Relaxed structures from a DFT study of these cases:
- solid Ga(C5H10NOS)(Et)2 (C5H10NOS has SMILES CCN(CC)C(=O)[S-]); molecular crystal, 4 formula units per primitive cell, hypothetical packing copied from the In analogue
- gaseous Ga(C5H10NOS)(Et)2 (C5H10NOS has SMILES CCN(CC)C(=O)[S-]); 4 formula units per primitive cell, hypothetical packing copied from the In analogue

They can include metastable forms, forms that only their symmetry keeps from distorting, and reference structures, such as a clean host or a free molecule. Many lattices were held, and may come from another functional.

The crystal (GaC9H20NSO), relaxed in rev-vdW-DF2 with the lattice free:
{"group": "P2_1/c", "cell": {"a": 8.151, "b": 8.058, "c": 17.787, "beta": 95.4}, "sites": [["C", "4e", 0.0977, 0.5826, 0.7113], ["C", "4e", 0.1581, 0.1987, 0.9539], ["C", "4e", 0.1813, 0.6911, 0.4129], ["C", "4e", 0.209, 0.0604, 0.6519], ["C", "4e", 0.2179, 0.0006, 0.2708], ["C", "4e", 0.2419, 0.6781, 0.971], ["C", "4e", 0.297, 0.0723, 0.9682], ["C", "4e", 0.3779, 0.5295, 0.3456], ["C", "4e", 0.3814, 0.1042, 0.6308], ["Ga", "4e", 0.4356, 0.611, 0.7866], ["H", "4e", 0.0202, 0.0147, 0.7976], ["H", "4e", 0.0363, 0.1385, 0.9494], ["H", "4e", 0.0635, 0.6377, 0.4274], ["H", "4e", 0.0678, 0.7111, 0.7267], ["H", "4e", 0.1161, 0.0677, 0.6024], ["H", "4e", 0.1467, 0.5821, 0.9742], ["H", "4e", 0.1508, 0.5891, 0.6565], ["H", "4e", 0.1578, 0.7456, 0.3564], ["H", "4e", 0.1631, 0.2122, 0.5009], ["H", "4e", 0.164, 0.0115, 0.3253], ["H", "4e", 0.1685, 0.1447, 0.6952], ["H", "4e", 0.1702, 0.2329, 0.4012], ["H", "4e", 0.2045, 0.5663, 0.1745], ["H", "4e", 0.2448, 0.1286, 0.2538], ["H", "4e", 0.268, 0.7315, 0.0279], ["H", "4e", 0.2867, 0.005, 0.0216], ["H", "4e", 0.3547, 0.6172, 0.9554], ["H", "4e", 0.3815, 0.2288, 0.6048], ["H", "4e", 0.4173, 0.1351, 0.9736], ["H", "4e", 0.4194, 0.0158, 0.5883], ["N", "4e", 0.2971, 0.5526, 0.408], ["O", "4e", 0.3735, 0.6386, 0.2931], ["S", "4e", 0.4839, 0.157, 0.8373]]}

A free molecule (9 C, 1 Ga, 20 H, 1 N, 1 O and 1 S atoms), relaxed in rev-vdW-DF2:
33
pbc="F F F"
H -2.632 -1.168 3.044
H -1.935 -1.737 1.504
H -3.405 -0.724 1.502
H -2.519 3.892 -0.214
H -0.806 3.394 -0.197
H -1.757 3.389 1.315
H -0.298 -4.1 -2.095
H -0.747 -2.381 -2.18
H -0.407 -3.13 -0.61
H 4.269 1.74 0.455
H 2.697 1.997 -0.335
H 2.79 1.057 1.164
H -2.036 1.201 2.449
H -0.589 0.166 2.416
H -3.221 1.546 0.343
H -2.241 1.564 -1.137
H 1.694 -2.731 -2.859
H 2.028 -3.445 -1.28
H 4.114 -0.75 -0.051
H 4.037 0.189 -1.542
O 0.509 -0.602 0.468
S 0.127 0.699 -1.758
C -0.255 0.26 -0.12
N -1.302 0.778 0.55
Ga 1.803 -0.924 -1.082
C -2.436 -0.893 1.997
C -1.798 3.192 0.232
C -0.095 -3.104 -1.666
C 3.305 1.261 0.213
C -1.557 0.354 1.932
C -2.213 1.75 -0.054
C 1.381 -2.717 -1.8
C 3.495 -0.021 -0.604

A free molecule (9 C, 1 Ga, 20 H, 1 N, 1 O and 1 S atoms), relaxed in rev-vdW-DF2:
33
pbc="F F F"
H -2.265 -0.597 -3.469
H -2.427 -0.455 -1.698
H -2.062 -2.037 -2.44
H 2.649 -3.494 -1.524
H 2.837 -1.866 -0.818
H 2.38 -2.053 -2.534
H 3.207 3.251 0.77
H 1.959 2.529 -0.27
H 2.881 1.505 0.844
H -2.363 -0.754 2.162
H -3.775 0.217 2.638
H -3.019 0.459 1.048
H 0.183 -1.118 -3.209
H -0.211 0.439 -2.443
H 0.182 -3.105 -1.797
H 0.661 -2.887 -0.101
H 0.886 3.72 1.71
H 1.816 2.718 2.824
H -1.699 1.115 3.778
H -2.321 2.313 2.642
O -0.388 0.819 -0.115
S 0.797 -0.848 1.5
C 0.15 -0.354 -0.035
N 0.189 -1.137 -1.13
Ga -0.1 1.384 1.829
C -1.873 -0.954 -2.504
C 2.248 -2.47 -1.524
C 2.407 2.493 0.736
C -2.808 0.253 2.109
C -0.382 -0.645 -2.39
C 0.777 -2.476 -1.114
C 1.353 2.726 1.822
C -1.87 1.308 2.705
